Relaxed crystal structures

RbPt2O3 (R-3m), relaxed in PBE:
{"group": "R-3m", "cell": {"a": 6.396, "c": 19.184}, "sites": [["Rb", "6c", 0, 0, 0.172], ["Pt", "3a", 0, 0, 0], ["Pt", "9e", 0.5, 0, 0], ["O", "18h", 0.8319, 0.1681, 0.048]]}

Rb4PbO4 (P-421c), relaxed in PBE:
{"group": "P-42_1c", "cell": {"a": 7.994, "c": 6.868}, "sites": [["Rb", "8e", 0.4027, 0.2047, 0.9594], ["Pb", "2a", 0, 0, 0], ["O", "8e", 0.0737, 0.2093, 0.1697]]}
